Relaxed structures from a DFT study of the reaction CH3* + H* → CH4(g) (recombinative desorption) at two bonded surface atoms (Ga-CH3 and N-H) on otherwise clean GaN(10-10), with one Al atom in the nearest like top site that isn't bonded to the site

They can include metastable forms and reference structures, such as a clean host or a free molecule. Learned potentials proposed many of the starting structures, and made any amorphous part.

A slab (AlCGa47H20N48), relaxed in r2SCAN+rVV10 with the first 48 atoms held:
117
Lattice="12.7076 0 0 0 10.3482 0 0 0 25" pbc="T T F"
H 0 4.658 6
H 3.177 4.658 6
H 6.354 4.658 6
H 9.531 4.658 6
H 0 9.832 6
H 3.177 9.832 6
H 6.354 9.832 6
H 9.531 9.832 6
H 0 2.281 6.529
H 3.177 2.281 6.529
H 6.354 2.281 6.529
H 9.531 2.281 6.529
H 0 7.455 6.529
H 3.177 7.455 6.529
H 6.354 7.455 6.529
H 9.531 7.455 6.529
Ga 0 0 7.483
Ga 3.177 0 7.483
Ga 6.354 0 7.483
Ga 9.531 0 7.483
N 0 1.949 7.483
N 3.177 1.949 7.483
N 6.354 1.949 7.483
N 9.531 1.949 7.483
Ga 0 5.174 7.483
Ga 3.177 5.174 7.483
Ga 6.354 5.174 7.483
Ga 9.531 5.174 7.483
N 0 7.123 7.483
N 3.177 7.123 7.483
N 6.354 7.123 7.483
N 9.531 7.123 7.483
Ga 1.589 2.587 8.4
Ga 4.765 2.587 8.4
Ga 7.942 2.587 8.4
Ga 11.119 2.587 8.4
N 1.589 4.536 8.4
N 4.765 4.536 8.4
N 7.942 4.536 8.4
N 11.119 4.536 8.4
Ga 1.589 7.761 8.4
Ga 4.765 7.761 8.4
Ga 7.942 7.761 8.4
Ga 11.119 7.761 8.4
N 1.589 9.71 8.4
N 4.765 9.71 8.4
N 7.942 9.71 8.4
N 11.119 9.71 8.4
N 1.598 1.93 10.223
N 4.763 1.922 10.214
N 7.933 1.931 10.224
N 11.121 1.925 10.224
Ga 1.588 5.127 10.243
Ga 4.766 5.138 10.233
Ga 7.943 5.127 10.243
Ga 11.119 5.132 10.249
N 1.589 7.094 10.22
N 4.765 7.1 10.221
N 7.942 7.093 10.22
N 11.12 7.097 10.222
Ga 1.588 10.316 10.243
Ga 4.765 10.31 10.243
Ga 7.943 10.316 10.243
Ga 11.119 10.308 10.246
Ga 0.007 2.586 11.108
Ga 3.201 2.569 11.147
Ga 6.328 2.569 11.144
Ga 9.526 2.584 11.108
Ga 0.001 7.759 11.109
Ga 3.173 7.768 11.101
Ga 6.357 7.77 11.098
Ga 9.531 7.761 11.107
N 0.002 4.523 11.165
N 3.191 4.517 11.156
N 6.341 4.516 11.158
N 9.528 4.522 11.168
N 0.001 9.696 11.163
N 3.174 9.699 11.159
N 6.356 9.7 11.157
N 9.53 9.696 11.162
N 0.03 1.918 13.012
N 3.167 1.938 13.007
N 6.325 1.928 12.999
N 9.534 1.906 13
Ga 3.128 5.11 13.025
Ga 6.388 5.122 13.021
N 0.006 7.071 13.003
N 3.169 7.062 12.994
N 6.356 7.069 12.99
N 9.53 7.076 13
Ga 0.014 5.117 13.099
Ga 9.531 5.127 13.095
Ga 0 10.313 13.083
Ga 3.174 10.338 13.075
Ga 6.356 10.333 13.078
Ga 9.531 10.308 13.086
Al 1.603 2.682 13.604
Ga 7.924 2.709 13.628
Ga 11.129 2.721 13.631
Ga 1.591 7.909 13.631
Ga 4.762 7.907 13.59
Ga 7.94 7.905 13.629
Ga 11.123 7.897 13.633
N 1.596 4.433 13.861
N 4.763 4.502 13.857
N 7.934 4.508 13.896
N 11.122 4.512 13.894
N 1.592 9.698 13.89
N 4.763 9.684 13.853
N 7.938 9.693 13.887
N 11.121 9.689 13.887
Ga 4.753 2.524 14.042
H 4.765 4.819 14.826
C 4.752 2.058 15.941
H 4.745 0.976 16.067
H 3.877 2.478 16.445
H 5.639 2.464 16.435

A slab (AlGa47H16N48), relaxed in r2SCAN+rVV10 with the first 48 atoms held:
112
Lattice="12.7076 0 0 0 10.3482 0 0 0 25" pbc="T T F"
H 0 4.658 6
H 3.177 4.658 6
H 6.354 4.658 6
H 9.531 4.658 6
H 0 9.832 6
H 3.177 9.832 6
H 6.354 9.832 6
H 9.531 9.832 6
H 0 2.281 6.529
H 3.177 2.281 6.529
H 6.354 2.281 6.529
H 9.531 2.281 6.529
H 0 7.455 6.529
H 3.177 7.455 6.529
H 6.354 7.455 6.529
H 9.531 7.455 6.529
Ga 0 0 7.483
Ga 3.177 0 7.483
Ga 6.354 0 7.483
Ga 9.531 0 7.483
N 0 1.949 7.483
N 3.177 1.949 7.483
N 6.354 1.949 7.483
N 9.531 1.949 7.483
Ga 0 5.174 7.483
Ga 3.177 5.174 7.483
Ga 6.354 5.174 7.483
Ga 9.531 5.174 7.483
N 0 7.123 7.483
N 3.177 7.123 7.483
N 6.354 7.123 7.483
N 9.531 7.123 7.483
Ga 1.589 2.587 8.4
Ga 4.765 2.587 8.4
Ga 7.942 2.587 8.4
Ga 11.119 2.587 8.4
N 1.589 4.536 8.4
N 4.765 4.536 8.4
N 7.942 4.536 8.4
N 11.119 4.536 8.4
Ga 1.589 7.761 8.4
Ga 4.765 7.761 8.4
Ga 7.942 7.761 8.4
Ga 11.119 7.761 8.4
N 1.589 9.71 8.4
N 4.765 9.71 8.4
N 7.942 9.71 8.4
N 11.119 9.71 8.4
N 1.589 1.922 10.22
N 4.764 1.923 10.223
N 7.942 1.923 10.221
N 11.121 1.923 10.223
Ga 1.588 5.133 10.245
Ga 4.766 5.133 10.246
Ga 7.942 5.132 10.246
Ga 11.119 5.133 10.246
N 1.588 7.098 10.221
N 4.765 7.098 10.222
N 7.942 7.097 10.221
N 11.12 7.098 10.222
Ga 1.588 10.306 10.245
Ga 4.765 10.306 10.246
Ga 7.942 10.307 10.246
Ga 11.119 10.306 10.246
Ga 0.001 2.589 11.108
Ga 3.176 2.589 11.108
Ga 6.353 2.587 11.108
Ga 9.531 2.587 11.108
Ga 0.001 7.758 11.11
Ga 3.176 7.758 11.11
Ga 6.354 7.76 11.108
Ga 9.531 7.76 11.108
N -0.001 4.523 11.158
N 3.178 4.523 11.158
N 6.354 4.521 11.162
N 9.531 4.522 11.162
N 0 9.695 11.164
N 3.177 9.695 11.163
N 6.354 9.695 11.163
N 9.531 9.695 11.163
N 0.029 1.914 13.009
N 3.148 1.914 13.009
N 6.35 1.902 12.998
N 9.535 1.902 12.998
N 0.005 7.071 13.002
N 3.172 7.071 13.002
N 6.353 7.077 12.998
N 9.532 7.077 12.998
Ga 0.015 5.118 13.091
Ga 3.162 5.118 13.091
Ga 6.352 5.129 13.087
Ga 9.533 5.129 13.087
Ga -0.001 10.309 13.082
Ga 3.178 10.309 13.082
Ga 6.353 10.304 13.086
Ga 9.531 10.304 13.086
Al 1.589 2.689 13.611
Ga 4.755 2.721 13.631
Ga 7.942 2.722 13.635
Ga 11.129 2.721 13.631
Ga 1.588 7.903 13.637
Ga 4.762 7.895 13.635
Ga 7.942 7.896 13.636
Ga 11.123 7.895 13.635
N 1.589 4.434 13.852
N 4.762 4.512 13.885
N 7.942 4.513 13.888
N 11.123 4.512 13.885
N 1.589 9.695 13.892
N 4.763 9.687 13.887
N 7.942 9.688 13.89
N 11.121 9.687 13.887
